Relaxed structures: I41/amd TaBO4(100) on I-42d CuInS2(101)

2 cells of TaBO4(100) on 2 of CuInS2(101), with [001] along [010]; the film is strained by +0.2% and −0.1% in the plane and +0.2% along its normal. The learned potential PET-MAD placed the film on the substrate, for up to three pairs of terminations. DFT then relaxed up to 6 Å on each side of the interface, with the rest of the substrate held and the rest of the film rigid, and the same atoms of each slab alone.

The interface (24 B, 20 Cu, 20 In, 96 O, 40 S and 24 Ta atoms), relaxed in r2SCAN+rVV10:
224
Lattice="5.4971 0 0 0 12.3887 0 0 0 56" pbc="T T F"
S 1.465 2.058 6.696
S 4.213 8.253 6.696
Cu 5.491 0.662 7.333
Cu 2.743 6.857 7.333
Cu 0.31 3.42 7.984
Cu 3.058 9.614 7.984
S 1.242 5.568 8.163
S 3.99 11.762 8.163
In 2.645 1.441 8.744
In 5.393 7.635 8.744
S 4.224 3.237 9.528
S 1.476 9.432 9.528
In 2.75 5.154 10.112
In 0.001 11.348 10.112
S 1.394 0.859 10.851
S 4.143 7.053 10.851
Cu 0.013 2.629 11.334
Cu 2.761 8.823 11.334
S 1.215 4.486 11.946
S 3.963 10.68 11.946
Cu 2.748 0.145 12.562
Cu 0 6.339 12.562
S 4.123 1.927 13.035
S 1.374 8.122 13.035
In 2.748 3.852 13.793
In 0 10.046 13.793
S 4.282 5.705 14.409
S 1.534 11.899 14.409
In 0 1.364 15.025
In 2.748 7.559 15.025
S 1.374 3.289 15.784
S 4.123 9.483 15.784
Cu 0 5.071 16.256
Cu 2.748 11.266 16.256
S 3.963 0.73 16.872
S 1.215 6.925 16.872
Cu 2.748 2.584 17.488
Cu 0 8.778 17.488
S 4.123 4.367 17.961
S 1.374 10.561 17.961
In 0 0.097 18.72
In 2.748 6.291 18.72
S 1.534 1.95 19.335
S 4.282 8.144 19.335
In 0 3.803 19.951
In 2.748 9.998 19.951
S 1.374 5.728 20.71
S 4.123 11.922 20.71
Cu 2.748 1.316 21.183
Cu 0 7.51 21.183
S 3.963 3.17 21.799
S 1.215 9.364 21.799
Cu 2.748 5.023 22.414
Cu 0 11.217 22.414
S 1.374 0.611 22.887
S 4.123 6.806 22.887
In 0 2.536 23.646
In 2.748 8.73 23.646
S 1.534 4.389 24.262
S 4.282 10.584 24.262
In 2.748 0.048 24.878
In 0 6.243 24.878
S 4.002 2.036 25.586
S 1.477 8.112 25.638
Cu 0.109 9.892 26
Cu 2.68 3.929 26.254
S 1.209 11.811 26.706
S 4.102 5.598 26.872
Cu 5.415 1.24 27.243
Cu 2.818 7.398 27.41
S 0.919 3.262 27.665
S 4.36 9.176 27.757
In 3.039 11.182 28.239
In 2.914 2.528 28.756
S 4.314 0.663 29.176
S 1.501 7.07 29.204
In 5.456 5.116 29.308
In 0.12 9.035 29.978
S 3.011 4.544 30.114
S 2.41 10.125 30.332
O 5.246 4.366 31.535
O 0.346 1.233 31.612
O 0.15 7.54 31.641
O 5.082 10.419 31.597
O 3.7 0.123 32.508
O 3.739 2.304 32.489
B 4.749 1.222 32.555
B 0.632 4.333 32.639
Ta 3.435 4.323 32.604
O 3.702 6.347 32.586
O 1.625 3.243 32.665
O 1.587 5.449 32.663
B 4.671 7.447 32.685
O 3.649 8.514 32.712
B 0.517 10.51 32.717
Ta 3.289 10.527 32.686
O 1.51 11.616 32.742
Ta 1.898 1.229 32.754
Ta 1.883 7.415 32.779
O 1.49 9.403 32.834
O 0.086 1.234 33.823
O 5.127 4.308 33.772
O 5.045 10.565 33.822
O 0.091 7.37 33.853
O 2.325 1.228 34.69
O 2.919 4.328 34.67
O 2.311 7.39 34.702
O 2.881 10.53 34.698
O 4.239 0.12 35.82
Ta 0.524 1.226 35.799
B 3.286 1.227 35.822
O 4.242 2.335 35.818
O 0.959 3.21 35.779
B 1.933 4.32 35.774
Ta 4.665 4.318 35.785
O 0.954 5.426 35.787
O 4.242 6.306 35.829
Ta 0.524 7.413 35.819
B 3.288 7.411 35.823
O 4.234 8.523 35.804
O 0.943 9.405 35.791
B 1.906 10.518 35.796
Ta 4.649 10.52 35.802
O 0.945 11.627 35.803
O 2.314 1.223 36.91
O 2.869 4.321 36.91
O 2.314 7.417 36.91
O 2.869 10.515 36.91
O 0.12 1.224 37.795
O 5.063 4.319 37.795
O 0.12 7.419 37.795
O 5.063 10.514 37.795
O 3.688 0.121 38.906
Ta 1.903 1.223 38.907
B 4.655 1.223 38.907
O 3.687 2.325 38.908
O 1.495 3.217 38.907
B 0.528 4.321 38.907
Ta 3.28 4.32 38.907
O 1.495 5.424 38.906
O 3.688 6.315 38.906
Ta 1.903 7.418 38.907
B 4.655 7.418 38.907
O 3.687 8.52 38.908
O 1.495 9.412 38.907
B 0.528 10.515 38.907
Ta 3.28 10.515 38.907
O 1.495 11.618 38.906
O 0.12 1.224 40.018
O 5.063 4.32 40.018
O 0.12 7.418 40.018
O 5.063 10.514 40.018
O 2.314 1.222 40.903
O 2.869 4.322 40.903
O 2.314 7.417 40.903
O 2.869 10.516 40.903
O 4.243 0.12 42.015
Ta 0.531 1.223 42.014
B 3.277 1.223 42.014
O 4.244 2.327 42.014
O 0.94 3.218 42.013
B 1.906 4.32 42.014
Ta 4.652 4.32 42.014
O 0.939 5.423 42.016
O 4.243 6.314 42.015
Ta 0.531 7.418 42.014
B 3.277 7.418 42.014
O 4.244 8.521 42.014
O 0.94 9.412 42.013
B 1.906 10.515 42.014
Ta 4.652 10.515 42.014
O 0.939 11.617 42.016
O 2.314 1.223 43.126
O 2.869 4.321 43.126
O 2.314 7.417 43.126
O 2.869 10.515 43.126
O 0.12 1.224 44.011
O 5.063 4.319 44.011
O 0.12 7.419 44.011
O 5.063 10.514 44.011
O 3.702 0.114 45.108
Ta 1.915 1.223 45.12
B 4.658 1.223 45.114
O 3.701 2.332 45.109
O 1.482 3.211 45.108
B 0.526 4.319 45.115
Ta 3.269 4.321 45.12
O 1.482 5.429 45.108
O 3.702 6.308 45.108
Ta 1.915 7.417 45.12
B 4.658 7.417 45.114
O 3.701 8.526 45.109
O 1.482 9.405 45.108
B 0.526 10.514 45.115
Ta 3.269 10.515 45.12
O 1.482 11.624 45.108
O 0.132 1.224 46.236
O 5.052 4.319 46.235
O 0.132 7.419 46.236
O 5.052 10.513 46.235
O 2.367 1.222 47.085
O 2.82 4.319 47.086
O 2.367 7.416 47.085
O 2.82 10.514 47.086
Ta 0.622 1.223 48.187
Ta 4.565 4.318 48.186
Ta 0.622 7.417 48.187
Ta 4.565 10.513 48.186
O 4.28 0.137 48.37
B 3.259 1.22 48.362
O 4.279 2.306 48.371
O 0.909 3.235 48.368
B 1.929 4.319 48.36
O 0.907 5.403 48.368
O 4.28 6.332 48.37
B 3.259 7.415 48.362
O 4.279 8.501 48.371
O 0.909 9.429 48.368
B 1.929 10.513 48.36
O 0.907 11.598 48.368
O 2.199 1.222 49.317
O 2.987 4.321 49.318
O 2.199 7.416 49.317
O 2.987 10.515 49.318

The strained slab of I41/amd TaBO4(100) alone (24 B, 96 O and 24 Ta atoms), relaxed in r2SCAN+rVV10:
144
Lattice="5.4971 0 0 0 12.3887 0 0 0 30.72" pbc="T T F"
O 0.242 1.216 6.513
O 4.943 4.313 6.513
O 0.242 7.41 6.513
O 4.943 10.507 6.513
O 3.649 0.135 7.452
B 4.677 1.216 7.468
O 3.649 2.297 7.452
O 1.536 3.232 7.452
B 0.508 4.313 7.468
O 1.536 5.394 7.452
O 3.649 6.33 7.452
B 4.677 7.41 7.468
O 3.649 8.491 7.452
O 1.536 9.427 7.452
B 0.508 10.508 7.468
O 1.536 11.588 7.452
Ta 1.826 1.216 7.631
Ta 3.36 4.313 7.631
Ta 1.826 7.41 7.631
Ta 3.36 10.507 7.631
O 0.066 1.216 8.732
O 5.119 4.313 8.732
O 0.066 7.41 8.732
O 5.119 10.508 8.733
O 2.296 1.216 9.584
O 2.889 4.314 9.584
O 2.296 7.41 9.584
O 2.889 10.508 9.584
O 4.232 0.105 10.709
Ta 0.519 1.216 10.702
B 3.275 1.216 10.709
O 4.231 2.327 10.708
O 0.953 3.203 10.708
B 1.909 4.314 10.709
Ta 4.665 4.314 10.702
O 0.953 5.425 10.708
O 4.232 6.3 10.708
Ta 0.519 7.411 10.702
B 3.275 7.411 10.709
O 4.231 8.522 10.708
O 0.953 9.397 10.708
B 1.909 10.508 10.708
Ta 4.665 10.508 10.702
O 0.953 11.619 10.708
O 2.315 1.216 11.81
O 2.869 4.314 11.81
O 2.315 7.411 11.81
O 2.869 10.508 11.81
O 0.121 1.218 12.695
O 5.063 4.313 12.695
O 0.121 7.412 12.695
O 5.063 10.507 12.695
O 3.689 0.114 13.805
Ta 1.904 1.216 13.806
B 4.655 1.216 13.806
O 3.688 2.319 13.807
O 1.495 3.211 13.807
B 0.529 4.314 13.806
Ta 3.28 4.314 13.806
O 1.496 5.417 13.806
O 3.689 6.308 13.805
Ta 1.904 7.411 13.806
B 4.655 7.411 13.806
O 3.688 8.513 13.807
O 1.495 9.405 13.807
B 0.529 10.508 13.806
Ta 3.28 10.508 13.806
O 1.496 11.611 13.806
O 0.121 1.217 14.918
O 5.063 4.313 14.917
O 0.121 7.411 14.918
O 5.063 10.508 14.917
O 2.315 1.216 15.802
O 2.869 4.315 15.802
O 2.315 7.41 15.802
O 2.869 10.509 15.802
O 4.244 0.113 16.914
Ta 0.532 1.217 16.914
B 3.278 1.217 16.914
O 4.245 2.32 16.913
O 0.94 3.211 16.913
B 1.907 4.314 16.914
Ta 4.652 4.314 16.914
O 0.939 5.416 16.915
O 4.244 6.308 16.914
Ta 0.532 7.411 16.914
B 3.278 7.411 16.914
O 4.245 8.514 16.913
O 0.94 9.405 16.913
B 1.907 10.508 16.914
Ta 4.652 10.508 16.914
O 0.939 11.61 16.915
O 2.315 1.216 18.025
O 2.869 4.314 18.025
O 2.315 7.411 18.025
O 2.869 10.508 18.025
O 0.121 1.218 18.91
O 5.063 4.313 18.91
O 0.121 7.412 18.91
O 5.063 10.507 18.91
O 3.702 0.107 20.008
Ta 1.915 1.216 20.019
B 4.658 1.216 20.014
O 3.702 2.325 20.009
O 1.483 3.204 20.008
B 0.526 4.313 20.014
Ta 3.27 4.314 20.019
O 1.482 5.423 20.008
O 3.702 6.301 20.008
Ta 1.915 7.41 20.019
B 4.658 7.41 20.014
O 3.702 8.52 20.009
O 1.483 9.399 20.008
B 0.526 10.507 20.014
Ta 3.27 10.508 20.019
O 1.482 11.617 20.008
O 0.132 1.218 21.135
O 5.052 4.312 21.135
O 0.132 7.412 21.135
O 5.052 10.506 21.135
O 2.368 1.215 21.984
O 2.821 4.313 21.985
O 2.368 7.409 21.984
O 2.821 10.507 21.985
Ta 0.622 1.216 23.086
Ta 4.566 4.312 23.086
Ta 0.622 7.41 23.086
Ta 4.566 10.506 23.086
O 4.28 0.131 23.27
B 3.259 1.214 23.261
O 4.279 2.299 23.271
O 0.909 3.228 23.268
B 1.929 4.312 23.26
O 0.907 5.397 23.268
O 4.28 6.325 23.27
B 3.259 7.408 23.261
O 4.279 8.494 23.271
O 0.909 9.422 23.268
B 1.929 10.506 23.26
O 0.907 11.591 23.268
O 2.199 1.215 24.216
O 2.988 4.314 24.217
O 2.199 7.409 24.216
O 2.988 10.508 24.217

The interface (24 B, 20 Cu, 20 In, 96 O, 40 S and 24 Ta atoms), relaxed in r2SCAN+rVV10:
224
Lattice="5.4971 0 0 0 12.3887 0 0 0 56" pbc="T T F"
S 1.353 5.666 6.515
S 4.101 11.86 6.515
S 4.359 3.288 7.716
S 1.611 9.483 7.716
In 3.139 1.217 7.8
In 0.39 7.411 7.8
In 2.766 5.019 8.38
In 0.017 11.214 8.38
S 1.266 0.827 9.298
S 4.014 7.021 9.298
Cu 5.394 2.672 9.655
Cu 2.646 8.867 9.655
S 1.237 4.461 10.3
S 3.985 10.655 10.3
Cu 2.767 0.115 10.902
Cu 0.018 6.309 10.902
S 4.109 1.922 11.411
S 1.361 8.117 11.411
In 2.748 3.852 12.159
In 0 10.046 12.159
S 4.282 5.705 12.775
S 1.534 11.899 12.775
In 0 1.364 13.391
In 2.748 7.559 13.391
S 1.374 3.289 14.15
S 4.123 9.483 14.15
Cu 0 5.071 14.622
Cu 2.748 11.266 14.622
S 3.963 0.73 15.238
S 1.215 6.925 15.238
Cu 2.748 2.584 15.854
Cu 0 8.778 15.854
S 4.123 4.367 16.327
S 1.374 10.561 16.327
In 0 0.097 17.086
In 2.748 6.291 17.086
S 1.534 1.95 17.701
S 4.282 8.144 17.701
In 0 3.803 18.317
In 2.748 9.998 18.317
S 1.374 5.728 19.076
S 4.123 11.922 19.076
Cu 2.748 1.316 19.549
Cu 0 7.51 19.549
S 3.963 3.17 20.165
S 1.215 9.364 20.165
Cu 2.748 5.023 20.78
Cu 0 11.217 20.78
S 1.374 0.611 21.253
S 4.123 6.806 21.253
In 0 2.536 22.012
In 2.748 8.73 22.012
S 1.534 4.389 22.628
S 4.282 10.584 22.628
In 2.748 0.048 23.244
In 0 6.243 23.244
S 4.123 1.972 24.002
S 1.374 8.167 24.002
Cu 2.748 3.755 24.475
Cu 0 9.95 24.475
S 3.963 5.609 25.091
S 1.215 11.803 25.091
Cu 0.033 1.273 25.655
Cu 2.728 7.466 25.723
S 1.392 3.064 26.15
S 4.099 9.228 26.221
In 0.087 5.024 26.879
In 2.738 11.166 26.992
S 4.363 0.667 27.513
S 1.44 6.936 27.565
In 2.953 2.625 28.021
In 5.099 8.575 28.426
S 1.021 10.764 28.75
S 4.312 4.512 28.962
Cu 0.481 0.582 29.104
Cu 3.024 6.333 29.094
S 1.992 1.893 30.075
Cu 0.342 3.4 30.186
S 3.137 8.226 30.264
Cu 1.025 9.336 30.429
O 0.588 4.953 31.739
O 0.05 8.2 31.736
O 5.276 1.972 31.805
O 0.602 11.164 31.779
O 3.96 3.936 32.709
B 5.023 5.009 32.729
O 4.038 6.104 32.661
O 4.023 10.136 32.733
O 3.982 12.303 32.678
O 1.808 0.819 32.845
B 0.798 1.925 32.839
O 1.896 7.007 32.831
Ta 3.733 8.114 32.751
B 5.03 11.208 32.753
Ta 3.61 1.918 32.877
O 1.819 3.012 32.886
Ta 2.192 5.026 32.908
B 0.922 8.113 32.856
O 1.914 9.21 32.909
Ta 2.203 11.217 32.934
O 5.369 1.902 34.007
O 0.388 5.026 33.97
O 5.421 8.079 33.96
O 0.388 11.238 33.997
O 2.621 5.021 34.846
O 3.224 8.099 34.836
O 3.193 1.909 34.853
O 2.627 11.229 34.858
O 1.262 7.001 35.949
B 2.239 8.11 35.931
Ta 4.964 8.11 35.949
O 1.263 9.223 35.936
O 1.255 0.809 35.971
B 2.212 1.918 35.964
Ta 4.964 1.917 35.972
O 1.256 3.03 35.959
O 4.542 3.906 35.967
Ta 0.828 5.021 35.959
B 3.59 5.016 35.978
O 4.548 6.12 35.979
O 4.546 10.102 35.972
Ta 0.829 11.206 35.967
B 3.595 11.212 35.987
O 4.545 12.319 35.989
O 3.176 1.918 37.071
O 2.621 5.014 37.07
O 3.176 8.113 37.071
O 2.621 11.209 37.07
O 5.37 1.917 37.956
O 0.427 5.016 37.955
O 5.37 8.111 37.956
O 0.427 11.21 37.955
O 1.802 0.815 39.067
B 0.836 1.918 39.067
Ta 3.587 1.918 39.067
O 1.802 3.021 39.066
O 3.995 3.912 39.066
Ta 2.21 5.015 39.067
B 4.962 5.015 39.067
O 3.994 6.117 39.068
O 1.802 7.009 39.067
B 0.836 8.112 39.067
Ta 3.587 8.112 39.067
O 1.802 9.215 39.066
O 3.995 10.107 39.066
Ta 2.21 11.209 39.067
B 4.962 11.209 39.067
O 3.994 12.312 39.068
O 5.37 1.917 40.178
O 0.427 5.015 40.178
O 5.37 8.112 40.178
O 0.427 11.21 40.178
O 3.176 1.919 41.063
O 2.621 5.014 41.063
O 3.176 8.113 41.063
O 2.621 11.208 41.063
O 1.247 0.815 42.173
B 2.213 1.918 42.174
Ta 4.959 1.918 42.174
O 1.246 3.02 42.176
O 4.55 3.912 42.175
Ta 0.838 5.015 42.174
B 3.584 5.015 42.174
O 4.551 6.118 42.174
O 1.247 7.009 42.173
B 2.213 8.112 42.174
Ta 4.959 8.112 42.174
O 1.246 9.214 42.176
O 4.55 10.106 42.175
Ta 0.838 11.209 42.174
B 3.584 11.209 42.174
O 4.551 12.312 42.174
O 3.176 1.918 43.286
O 2.621 5.014 43.286
O 3.176 8.113 43.286
O 2.621 11.209 43.286
O 5.37 1.917 44.171
O 0.427 5.016 44.17
O 5.37 8.111 44.171
O 0.427 11.21 44.17
O 1.789 0.808 45.268
B 0.833 1.917 45.275
Ta 3.576 1.918 45.279
O 1.789 3.026 45.268
O 4.009 3.905 45.268
Ta 2.222 5.014 45.28
B 4.965 5.014 45.274
O 4.008 6.123 45.269
O 1.789 7.003 45.268
B 0.833 8.111 45.275
Ta 3.576 8.112 45.279
O 1.789 9.221 45.268
O 4.009 10.1 45.268
Ta 2.222 11.209 45.28
B 4.965 11.209 45.274
O 4.008 12.318 45.269
O 5.359 1.916 46.395
O 0.439 5.016 46.396
O 5.359 8.11 46.395
O 0.439 11.21 46.396
O 3.127 1.917 47.246
O 2.674 5.013 47.245
O 3.127 8.111 47.246
O 2.674 11.208 47.245
Ta 4.872 1.916 48.346
Ta 0.929 5.014 48.346
Ta 4.872 8.11 48.346
Ta 0.929 11.209 48.346
O 1.216 0.832 48.528
B 2.236 1.916 48.52
O 1.214 3.001 48.528
O 4.587 3.929 48.53
B 3.565 5.012 48.522
O 4.585 6.098 48.531
O 1.216 7.026 48.528
B 2.236 8.11 48.52
O 1.214 9.195 48.528
O 4.587 10.123 48.53
B 3.565 11.206 48.522
O 4.585 12.292 48.531
O 3.294 1.918 49.478
O 2.505 5.013 49.477
O 3.294 8.112 49.478
O 2.505 11.207 49.477
